Relaxed structures from a DFT study of interstitial H near the interface of amorphous HfO2 on amorphous InGaZn4O7

They can include metastable forms and reference structures, such as a clean host or a free molecule. Learned potentials proposed many of the starting structures, and made any amorphous part.

A periodic cell (Ga11HHf40In11O157Zn44, charge +1), relaxed in r2SCAN:
264
Lattice="11 0 0 0 11 0 0 0 26.5684" pbc="T T T"
O 4.383 8.597 0.128
O 10.921 7.101 0.549
O 2.935 6.458 0.677
In 1.45 2.504 0.855
O 6.762 8.961 0.914
O 9.701 9.484 0.873
Zn 7.328 7.102 1.115
Zn 0.127 10.78 1.068
O 6.165 5.542 1.312
Zn 5.885 1.788 1.433
O 1.871 9.968 1.381
O 1.258 4.463 1.492
Zn 2.859 8.359 1.454
O 5.162 10.971 1.512
In 7.976 10.507 1.584
O 10.84 1.56 2.034
Zn 4.42 6.003 1.979
Zn 3.315 0.055 2.135
Zn 10.152 7.918 2.179
O 7.783 1.44 2.305
O 2.611 1.849 2.479
Zn 5.529 9.141 2.51
O 5.378 3.246 2.568
O 8.886 4.122 2.678
Zn 6.912 4.361 2.698
Ga 9.282 2.358 2.78
O 8.41 7.253 2.785
O 4.229 7.799 2.871
Zn 1.462 5.178 3.229
O 3.442 5.419 3.619
O 0.105 6.516 3.649
O 7.038 9.957 3.578
Zn 0.972 1.845 3.721
In 3.723 3.21 3.739
O 10.253 9.182 3.902
O 3.984 10.582 3.992
In 9.037 5.708 4.121
Zn 5.782 0.245 4.373
O 1.712 3.525 4.449
Zn 8.2 8.686 4.443
O 9.947 1.884 4.52
O 7.08 4.887 4.621
Ga 3.614 7.051 4.602
O 2.186 8.362 4.565
Zn 10.134 10.946 4.715
Ga 0.398 7.966 4.763
O 5.027 2.068 5.03
O 1.268 0.303 5.089
Ga 2.738 10.039 5.163
Zn 6.361 3.372 5.479
O 8.271 7.203 5.671
O 5.046 7.39 5.708
Zn 1.046 4.697 5.921
O 10.048 4.969 5.863
Zn 9.561 3.077 6.107
Zn 6.525 6.153 6.091
O 8.896 10.406 6.106
O 2.377 6.104 6.268
O 6.01 10.858 6.377
Ga 1.188 1.363 6.635
O 0.093 7.952 6.571
O 7.766 2.435 6.737
Zn 5.372 8.996 6.728
Zn 4.678 1.314 6.768
Ga 7.689 0.517 6.931
O 0.46 3.004 6.931
O 5.356 4.518 6.887
O 3.3 9.506 6.879
In 9.47 6.585 7.32
O 2.857 1.148 7.398
Zn 10.198 9.58 7.36
Zn 3.711 5.313 7.472
Zn 1.993 7.676 7.543
O 0.123 0.301 7.71
O 7.639 5.533 7.978
O 6.359 8.356 8.335
In 6.594 3.663 8.417
O 5.236 2.034 8.505
Ga 2.674 10.478 8.46
O 7.709 0.286 8.746
Zn 0.652 3.902 8.716
O 10.708 5.595 8.723
O 9.412 8.404 8.749
O 3.509 6.91 8.84
O 1.487 9.096 8.848
O 2.615 4.164 8.89
Zn 3.33 2.377 9.209
Ga 0.254 0.946 9.438
Zn 4.641 8.381 9.424
Zn 5.763 0.558 9.616
In 6.741 6.477 9.599
O 4.21 10.274 9.589
O 2.058 0.8 9.835
O 10.679 2.615 9.81
In 7.716 9.361 9.786
O 5.362 4.91 10.062
In 10.957 8.96 10.298
Zn 8.287 1.368 10.419
O 7.375 3.128 10.41
In 3.306 5.529 10.443
O 10.122 10.901 10.386
Ga 10.295 5.941 10.453
O 6.056 8.022 10.842
O 8.443 6.139 10.873
O 6.916 0.007 11.096
O 4.087 2.123 11.053
O 0.546 7.132 11.086
Zn 5.586 3.372 11.385
In 3.341 0.012 11.521
O 8.95 8.891 11.487
Zn 8.445 4.273 11.604
O 10.438 4.569 11.704
Zn 10.782 2.641 11.767
O 1.605 9.821 11.934
O 2.307 4.616 12.083
O 3.723 6.903 12.105
Zn 2.08 7.979 12.167
Zn 9.422 10.647 12.238
O 9.094 1.618 12.296
Zn 2.755 2.694 12.4
Zn 8.326 7.408 12.523
Ga 5.176 7.978 12.546
O 4.713 9.766 12.594
Zn 6.384 10.815 12.939
O 1.036 1.842 12.968
Zn 0.59 5.469 13.036
O 5.156 4.032 13.223
O 6.566 7.068 13.395
O 3.736 0.972 13.476
O 8.211 4.125 13.538
Zn 3.488 5.155 13.618
Zn 1.056 10.877 13.682
O 6.544 1.647 13.801
O 1.406 7.132 13.774
Ga 8.281 2.294 13.863
Zn 6.536 5.141 13.884
O 9.563 6.686 13.864
O 10.217 9.99 13.87
Zn 10.756 8.143 14.315
O 7.159 9.614 14.276
O 2.963 3.236 14.416
O 10.954 4.286 14.605
Zn 4.089 10.272 14.597
Hf 4.799 2.248 14.696
O 4.516 8.207 14.722
O 2.194 9.745 14.89
Hf 1.138 2.701 14.976
O 9.32 1.54 15.185
Hf 9.315 5.271 15.305
Hf 2.576 7.736 15.412
Hf 8.746 10.351 15.354
O 3.092 5.762 15.471
Hf 6.518 7.865 15.499
O 0.979 0.868 15.601
O 7.282 5.898 15.566
O 4.758 0.695 16.023
O 8.466 8.358 16.093
O 5.045 3.716 16.233
O 8.22 3.765 16.205
O 0.641 7.972 16.151
O 7.527 0.478 16.53
O 10.234 10.016 16.619
O 1.804 3.339 16.81
Hf 1.295 10.279 16.859
O 5.424 6.582 17
O 5.872 9.13 16.978
Hf 3.357 4.635 17.116
O 9.823 6.033 17.098
Hf 8.727 2.068 17.236
O 2.898 8.765 17.202
Hf 6.677 4.741 17.298
Hf 10.074 8.044 17.449
Hf 5.849 0.089 17.655
O 1.947 0.688 18.079
O 10.247 3.513 18.061
Hf 4.497 7.952 18.155
O 10.154 1.03 18.299
O 7.226 2.887 18.313
O 3.017 6.211 18.354
Hf 0.903 2.287 18.514
O 0.301 9.382 18.644
O 4.985 4.483 18.685
O 7.694 5.809 18.718
O 8.714 8.658 18.903
O 7.492 0.334 18.994
O 4.794 9.856 18.987
O 5.006 1.519 19.189
O 2.379 3.761 19.2
Hf 9.585 5.11 19.179
H 5.022 5.309 19.203
O 0.286 6.818 19.317
Hf 9.345 10.595 19.574
O 5.585 7.308 19.822
Hf 1.837 5.649 20.112
Hf 4.119 3.113 20.209
Hf 7.217 2.008 20.332
Hf 7.643 7.664 20.293
O 8.656 3.637 20.378
Hf 1.044 8.742 20.369
O 0.663 1.97 20.517
O 2.38 10.286 20.555
Hf 4.337 10.921 20.566
O 10.966 4.64 20.712
O 2.714 7.541 20.664
O 8.987 1.122 20.844
O 8.976 6.396 20.93
O 5.869 3.399 21.119
O 10.866 10.324 21.057
O 3.553 4.957 21.212
O 3.343 1.612 21.291
O 8.338 9.504 21.27
O 6.148 0.499 21.398
Hf 10.04 2.734 21.556
Hf 4.666 7.363 21.691
Hf 1.554 0.656 21.883
O 4.679 9.426 21.902
O 6.684 7.983 22.139
O 10.943 7.972 22.058
O 1.379 5.911 22.327
Hf 10.192 5.89 22.496
O 5.739 5.873 22.632
O 7.816 2.518 22.651
Hf 6.58 10.038 22.715
O 10.814 1.14 22.937
Hf 9.865 9.844 22.852
O 1.713 3.231 22.959
Hf 6.527 4.056 22.991
O 1.63 9.713 23.028
O 10.281 3.932 23.19
Hf 2.923 4.662 23.175
O 8.259 5.475 23.445
O 3.55 7.242 23.377
Hf 1.524 7.697 23.463
O 8.267 10.874 23.549
O 4.602 3.469 23.631
O 2.307 0.976 23.826
O 8.82 8.246 23.767
Hf 7.087 7.068 24.097
O 5.713 0.577 24.213
Hf 0.526 2.439 24.498
O 10.931 6.709 24.467
O 6.049 8.88 24.493
Hf 7.737 1.492 24.652
O 10.757 9.663 24.741
Hf 4.044 1.869 24.859
Zn 9.129 4.122 24.902
O 2.428 5.653 24.883
O 7.171 3.563 24.974
O 9.528 2.079 25.094
Hf 1.825 10.406 25.062
O 5.577 6.09 25.245
O 2.122 8.377 25.291
Hf 3.885 7.13 25.493
O 2.387 2.901 25.596
Hf 9.828 8.087 25.646
O 10.971 4.089 25.738
O 3.662 0.012 25.764
O 8.16 6.999 25.907
O 0.788 0.876 26.067
Hf 5.554 10.164 26.062
O 7.28 0.368 26.305
Zn 5.897 4.386 26.276
O 5.106 2.583 26.37
Hf 1.067 5.625 26.427

A periodic cell (Ga11HHf40In11O157Zn44, net moment 1 μB), relaxed in r2SCAN:
264
Lattice="11 0 0 0 11 0 0 0 26.5684" pbc="T T T"
O 4.377 8.637 0.15
O 10.946 7.112 0.553
O 2.947 6.486 0.667
In 1.457 2.512 0.853
O 6.779 8.964 0.896
O 9.716 9.492 0.868
Zn 7.339 7.101 1.112
Zn 0.154 10.781 1.059
O 6.179 5.542 1.33
Zn 5.906 1.796 1.423
O 1.283 4.479 1.478
Zn 2.85 8.369 1.46
O 1.858 9.97 1.502
O 5.173 10.981 1.517
In 7.988 10.511 1.575
O 10.853 1.569 2.031
Zn 4.425 6.017 1.964
Zn 3.33 0.064 2.153
Zn 10.167 7.923 2.176
O 7.799 1.439 2.311
O 2.622 1.86 2.479
Zn 5.54 9.139 2.483
O 5.398 3.235 2.583
O 8.9 4.123 2.683
Zn 6.923 4.36 2.705
Ga 9.296 2.358 2.781
O 8.424 7.256 2.783
O 4.244 7.803 2.875
Zn 1.471 5.178 3.221
O 3.452 5.422 3.611
O 7.047 9.953 3.568
Zn 0.986 1.84 3.719
In 3.734 3.215 3.739
O 0.114 6.511 3.652
O 10.259 9.178 3.906
O 3.992 10.585 4.007
In 9.045 5.712 4.123
Zn 5.793 0.237 4.371
O 1.717 3.528 4.444
Zn 8.207 8.686 4.441
O 9.958 1.879 4.52
O 7.092 4.882 4.629
Ga 3.629 7.052 4.596
O 2.194 8.354 4.572
Zn 10.14 10.941 4.719
Ga 0.405 7.961 4.764
O 5.029 2.061 5.032
O 1.272 0.299 5.091
Ga 2.741 10.034 5.164
Zn 6.365 3.363 5.475
O 8.275 7.203 5.669
O 5.051 7.383 5.715
Zn 1.048 4.694 5.919
O 10.049 4.965 5.865
Zn 9.563 3.072 6.106
Zn 6.53 6.146 6.098
O 8.897 10.398 6.106
O 2.377 6.096 6.271
O 6.014 10.848 6.375
Ga 1.184 1.357 6.639
O 0.091 7.943 6.571
O 7.77 2.426 6.733
Zn 5.369 8.99 6.741
Zn 4.677 1.3 6.764
Ga 7.691 0.508 6.935
O 0.461 3.001 6.927
O 5.349 4.507 6.875
O 3.302 9.501 6.88
In 9.467 6.582 7.325
O 2.854 1.14 7.399
Zn 10.201 9.572 7.367
Zn 3.711 5.306 7.475
Zn 1.992 7.667 7.545
O 0.103 0.306 7.706
O 7.628 5.535 7.968
O 6.351 8.351 8.347
In 6.586 3.658 8.412
O 5.236 2.021 8.497
Ga 2.667 10.467 8.462
O 7.705 0.278 8.748
Zn 0.646 3.893 8.718
O 10.687 5.576 8.731
O 9.406 8.396 8.75
O 3.498 6.907 8.841
O 1.464 9.094 8.832
O 2.608 4.154 8.88
Zn 3.321 2.366 9.201
Ga 0.239 0.935 9.442
Zn 4.637 8.367 9.45
Zn 5.748 0.552 9.624
In 6.735 6.468 9.604
O 4.199 10.26 9.589
O 2.043 0.783 9.829
O 10.675 2.607 9.811
In 7.712 9.351 9.797
O 5.347 4.9 10.023
In 10.955 8.949 10.311
Zn 8.271 1.362 10.425
O 7.37 3.127 10.401
In 3.291 5.518 10.443
O 10.106 10.885 10.385
Ga 10.281 5.924 10.465
O 8.429 6.128 10.877
O 6.05 8.002 10.857
O 4.077 2.105 11.032
O 0.543 7.114 11.071
O 6.906 10.991 11.094
Zn 5.575 3.363 11.357
O 8.939 8.87 11.498
In 3.324 10.99 11.523
Zn 8.412 4.276 11.635
O 10.412 4.559 11.722
Zn 10.765 2.635 11.771
O 1.581 9.796 11.916
O 2.282 4.599 12.066
O 3.709 6.893 12.092
Zn 2.065 7.959 12.176
Zn 9.41 10.632 12.244
O 9.079 1.606 12.291
Zn 2.74 2.674 12.386
Zn 8.297 7.393 12.548
Ga 5.164 7.952 12.575
O 4.705 9.742 12.58
Zn 6.372 10.784 12.941
O 1.016 1.825 12.962
Zn 0.56 5.453 13.065
O 5.138 4.017 13.157
O 3.706 0.943 13.45
O 6.544 7.026 13.416
O 8.174 4.108 13.558
Zn 3.479 5.129 13.602
Zn 1.041 10.868 13.684
O 6.535 1.619 13.777
O 1.384 7.12 13.776
Ga 8.266 2.276 13.864
O 9.546 6.665 13.877
O 10.204 9.975 13.873
Zn 6.474 5.087 13.975
Zn 10.74 8.125 14.328
O 7.156 9.588 14.276
O 2.946 3.213 14.383
O 10.928 4.27 14.628
Zn 4.071 10.264 14.596
Hf 4.798 2.239 14.668
O 4.511 8.209 14.717
O 2.178 9.723 14.873
Hf 1.132 2.694 14.98
O 9.312 1.526 15.178
Hf 9.276 5.257 15.337
O 3.106 5.758 15.426
Hf 2.572 7.715 15.421
Hf 8.734 10.328 15.364
Hf 6.498 7.842 15.529
O 0.977 0.856 15.592
O 7.259 5.891 15.608
O 4.754 0.692 16.011
O 5.103 3.768 16.028
O 8.459 8.346 16.108
O 8.195 3.754 16.226
O 0.636 7.949 16.155
O 7.522 0.465 16.532
O 10.235 10.003 16.62
O 1.835 3.308 16.803
Hf 1.299 10.274 16.859
O 5.375 6.568 17.014
O 5.863 9.104 17.005
Hf 3.386 4.632 17.11
O 9.815 6.026 17.117
Hf 8.724 2.06 17.223
O 2.889 8.776 17.187
Hf 6.596 4.706 17.367
Hf 10.081 8.036 17.462
Hf 5.833 0.07 17.658
O 1.937 0.689 18.078
O 10.252 3.509 18.051
Hf 4.457 7.922 18.19
O 10.146 1.026 18.298
O 7.236 2.857 18.328
O 2.967 6.221 18.302
Hf 0.902 2.296 18.513
O 4.882 4.26 18.495
O 0.31 9.39 18.647
O 7.69 5.805 18.729
O 8.73 8.651 18.918
O 7.487 0.284 18.998
O 4.713 9.881 18.961
O 5.076 1.484 19.204
O 2.308 3.791 19.216
Hf 9.58 5.105 19.174
O 0.291 6.836 19.31
Hf 9.348 10.59 19.565
O 5.609 7.432 19.831
Hf 4.168 3.216 20.079
Hf 1.844 5.667 20.08
Hf 7.199 1.973 20.315
Hf 7.645 7.653 20.302
O 8.647 3.634 20.369
Hf 1.055 8.759 20.371
O 0.625 1.986 20.517
O 2.752 7.57 20.595
O 2.382 10.297 20.562
Hf 4.343 10.961 20.556
O 10.957 4.654 20.728
O 8.975 1.111 20.844
H 6.887 5.466 20.886
O 9.043 6.419 20.903
O 5.874 3.388 21.109
O 10.863 10.334 21.055
O 3.317 1.657 21.185
O 3.575 5.005 21.178
O 8.327 9.499 21.291
O 6.156 0.501 21.425
Hf 10.005 2.732 21.564
Hf 4.665 7.376 21.676
Hf 1.571 0.698 21.843
O 4.702 9.434 21.89
O 10.941 7.993 22.073
O 6.693 7.942 22.164
O 1.404 5.956 22.308
Hf 10.229 5.887 22.457
O 7.846 2.531 22.657
Hf 6.588 10.016 22.711
O 5.634 5.88 22.751
Hf 9.864 9.867 22.849
O 10.832 1.158 22.943
O 1.744 3.291 22.981
Hf 6.547 4.077 22.951
O 1.64 9.733 23.015
Hf 2.983 4.704 23.144
O 10.288 3.94 23.197
O 8.247 5.502 23.394
O 3.537 7.323 23.369
Hf 1.514 7.724 23.477
O 4.626 3.468 23.625
O 8.266 10.894 23.55
O 2.341 1.01 23.79
O 8.799 8.286 23.805
Hf 7.088 7.068 24.123
O 5.714 0.587 24.233
Hf 0.543 2.476 24.484
O 10.939 6.715 24.477
O 6.028 8.881 24.504
Hf 7.744 1.513 24.647
O 10.771 9.666 24.728
Hf 4.054 1.892 24.852
Zn 9.135 4.141 24.894
O 2.46 5.685 24.865
O 7.18 3.599 24.953
Hf 1.83 10.44 25.012
O 9.534 2.098 25.096
O 5.585 6.14 25.315
O 2.118 8.418 25.305
Hf 3.896 7.186 25.481
O 2.396 2.91 25.605
Hf 9.838 8.095 25.646
O 10.98 4.108 25.736
O 3.652 0.031 25.767
O 8.191 6.968 25.916
O 0.8 0.882 26.055
Hf 5.552 10.192 26.057
O 7.283 0.391 26.312
Zn 5.906 4.405 26.269
O 5.123 2.603 26.37
Hf 1.089 5.643 26.408

A periodic cell (Ga11HHf40In11O157Zn44, net moment 1 μB), relaxed in r2SCAN:
264
Lattice="11 0 0 0 11 0 0 0 26.5684" pbc="T T T"
O 4.372 8.623 0.124
O 10.948 7.128 0.548
O 2.957 6.461 0.633
In 1.475 2.531 0.861
O 6.743 8.983 0.945
O 9.698 9.503 0.888
Zn 7.331 7.13 1.139
Zn 0.117 10.813 1.064
O 6.167 5.568 1.303
O 1.876 9.99 1.295
Zn 5.888 1.814 1.457
O 1.276 4.493 1.464
Zn 2.862 8.372 1.458
O 5.165 10.999 1.537
In 7.974 10.514 1.623
O 10.843 1.587 2.018
Zn 4.416 6.003 1.979
Zn 3.304 0.058 2.133
Zn 10.153 7.924 2.193
O 7.777 1.456 2.318
O 2.617 1.854 2.475
O 5.358 3.285 2.552
Zn 5.521 9.139 2.566
O 8.885 4.138 2.66
Zn 6.909 4.377 2.696
Ga 9.281 2.375 2.782
O 8.409 7.267 2.787
O 4.208 7.797 2.859
Zn 1.445 5.18 3.222
O 3.43 5.417 3.598
O 0.095 6.522 3.631
O 7.036 9.963 3.596
Zn 0.966 1.845 3.722
In 3.72 3.221 3.754
O 10.259 9.185 3.898
O 3.98 10.56 3.976
In 9.029 5.718 4.123
Zn 5.772 0.258 4.376
O 1.694 3.534 4.424
O 9.947 1.882 4.511
O 2.178 8.357 4.54
Zn 8.211 8.723 4.507
O 7.078 4.883 4.614
Ga 3.59 7.026 4.619
Zn 10.143 10.946 4.724
Ga 0.394 7.96 4.761
O 5.024 2.063 5.02
O 1.268 0.297 5.078
Ga 2.736 10.025 5.159
Zn 6.374 3.359 5.478
O 8.273 7.196 5.674
O 5.056 7.385 5.672
Zn 1.046 4.692 5.914
O 10.051 4.963 5.854
Zn 9.563 3.07 6.11
Zn 6.522 6.142 6.095
O 8.884 10.358 6.086
O 2.398 6.097 6.234
O 5.999 10.845 6.372
Ga 1.183 1.348 6.635
O 0.099 7.929 6.569
O 7.77 2.406 6.723
Zn 5.37 8.979 6.714
Zn 4.675 1.313 6.767
Ga 7.688 0.489 6.918
O 0.465 2.997 6.92
O 5.353 4.496 6.876
O 3.291 9.474 6.869
In 9.473 6.564 7.325
O 2.852 1.115 7.39
Zn 10.205 9.556 7.362
Zn 3.705 5.279 7.471
Zn 1.993 7.659 7.538
O 0.085 0.301 7.692
O 7.648 5.502 7.957
O 6.358 8.324 8.313
In 6.603 3.626 8.403
O 5.224 2.007 8.514
Ga 2.671 10.45 8.454
O 7.706 0.253 8.734
Zn 0.649 3.878 8.713
O 10.711 5.572 8.732
O 9.416 8.382 8.749
O 3.484 6.883 8.827
O 1.463 9.085 8.833
O 2.613 4.133 8.88
Zn 3.317 2.342 9.21
Ga 0.24 0.92 9.431
Zn 4.641 8.341 9.39
Zn 5.763 0.507 9.589
In 6.742 6.435 9.581
O 4.202 10.233 9.584
O 2.044 0.764 9.826
O 10.675 2.592 9.809
In 7.716 9.324 9.777
O 5.349 4.88 10.044
In 10.955 8.931 10.304
Zn 8.273 1.327 10.419
O 7.369 3.091 10.409
In 3.295 5.499 10.437
O 10.117 10.877 10.395
Ga 10.294 5.905 10.465
O 6.053 7.987 10.817
O 8.437 6.11 10.875
O 4.049 2.079 11.068
O 0.537 7.104 11.1
O 6.905 10.963 11.087
Zn 5.565 3.325 11.341
O 8.944 8.865 11.497
In 3.341 10.961 11.513
Zn 8.425 4.242 11.6
O 10.419 4.538 11.728
Zn 10.747 2.604 11.761
O 1.603 9.779 11.944
O 2.273 4.594 12.077
O 3.721 6.858 12.116
Zn 2.076 7.932 12.175
O 9.075 1.574 12.304
Zn 9.429 10.611 12.254
Zn 2.688 2.666 12.361
Zn 8.32 7.377 12.521
Ga 5.183 7.931 12.503
O 4.72 9.711 12.603
Zn 6.405 10.742 12.934
O 0.989 1.8 12.976
Zn 0.583 5.426 13.056
O 5.133 3.971 13.171
O 6.552 7.041 13.393
O 3.671 0.875 13.486
O 8.192 4.09 13.54
Zn 3.48 5.097 13.612
Zn 1.064 10.83 13.69
O 6.534 1.582 13.789
Zn 6.492 5.102 13.831
O 1.406 7.093 13.787
Ga 8.262 2.251 13.865
O 9.531 6.656 13.889
O 10.22 9.935 13.891
Zn 10.768 8.088 14.335
O 7.17 9.569 14.304
O 2.922 3.178 14.368
Hf 4.767 2.175 14.628
Zn 4.069 10.202 14.601
O 10.924 4.268 14.66
O 4.512 8.186 14.781
O 2.156 9.679 14.921
Hf 1.11 2.66 14.969
O 9.33 1.496 15.178
Hf 9.245 5.234 15.302
Hf 2.578 7.669 15.446
Hf 8.767 10.265 15.386
O 3.111 5.714 15.459
O 7.211 5.838 15.543
Hf 6.504 7.826 15.519
O 0.994 0.833 15.627
O 4.772 0.669 16.025
O 5.04 3.703 16.039
O 8.162 3.687 16.149
O 8.463 8.311 16.135
O 0.633 7.8 16.184
O 7.564 0.414 16.559
O 10.288 9.93 16.645
O 1.808 3.28 16.806
Hf 1.333 10.252 16.89
O 5.423 6.547 17.034
O 5.883 9.09 17.025
Hf 8.741 2.031 17.193
Hf 3.33 4.611 17.155
Hf 6.511 4.582 17.174
O 9.587 5.994 17.168
O 2.911 8.748 17.212
Hf 10.12 7.973 17.499
Hf 5.85 0.06 17.662
O 10.244 3.496 18.046
O 1.958 0.672 18.116
Hf 4.509 7.926 18.193
O 10.17 1.003 18.281
O 7.224 2.816 18.27
O 2.977 6.23 18.337
Hf 0.91 2.279 18.512
O 4.878 4.257 18.48
O 0.383 9.314 18.687
O 7.532 5.579 18.842
O 8.761 8.665 18.94
O 7.487 0.266 19.03
O 4.72 9.891 18.983
O 5.096 1.504 19.215
O 2.306 3.813 19.194
Hf 9.626 5.088 19.162
O 0.195 6.682 19.179
H 7.09 5.161 19.601
Hf 9.362 10.617 19.581
O 5.692 7.471 19.863
Hf 4.186 3.255 20.091
Hf 1.821 5.683 20.076
Hf 7.198 1.995 20.297
O 8.634 3.651 20.365
Hf 7.686 7.846 20.423
O 0.615 2.022 20.52
Hf 1.118 8.877 20.453
Hf 4.365 0.012 20.564
O 2.735 7.583 20.631
O 2.403 10.386 20.627
O 10.931 4.665 20.737
O 8.975 1.153 20.831
O 8.926 6.42 20.912
O 5.924 3.488 21.062
O 10.872 10.401 21.075
O 3.346 1.716 21.202
O 3.534 4.975 21.197
O 8.372 9.577 21.32
O 6.155 0.569 21.451
Hf 9.988 2.767 21.581
Hf 4.692 7.429 21.689
Hf 1.581 0.804 21.892
O 4.697 9.493 21.913
O 10.951 7.985 22.029
O 6.691 8.075 22.237
O 1.384 5.928 22.304
Hf 10.18 5.929 22.475
O 5.767 5.92 22.583
O 7.844 2.576 22.672
Hf 6.552 10.127 22.802
O 1.69 3.182 22.92
Hf 9.916 9.923 22.904
O 10.809 1.174 22.971
Hf 6.527 4.101 22.978
O 1.549 9.727 23.03
Hf 2.891 4.636 23.131
O 10.279 3.979 23.203
O 8.267 5.533 23.446
O 3.573 7.325 23.364
Hf 1.533 7.699 23.462
O 4.607 3.495 23.608
O 8.287 10.938 23.577
O 2.365 0.97 23.822
O 8.851 8.307 23.795
Hf 7.107 7.123 24.128
O 5.725 0.611 24.227
Hf 0.506 2.477 24.525
O 10.936 6.748 24.459
O 6.056 8.927 24.55
Hf 7.741 1.542 24.698
O 2.429 5.696 24.817
O 10.754 9.739 24.809
Hf 4.052 1.903 24.867
Zn 9.128 4.186 24.905
O 7.179 3.618 24.974
O 9.527 2.127 25.136
Hf 1.836 10.429 25.078
O 5.592 6.118 25.221
O 2.122 8.399 25.283
Hf 3.902 7.163 25.472
O 2.392 2.953 25.571
O 10.973 4.138 25.725
Hf 9.844 8.13 25.67
O 3.672 0.06 25.788
O 8.174 7.044 25.928
O 0.805 0.928 26.058
Hf 5.55 10.197 26.12
O 7.292 0.394 26.328
Zn 5.911 4.419 26.284
O 5.131 2.606 26.365
Hf 1.093 5.662 26.406
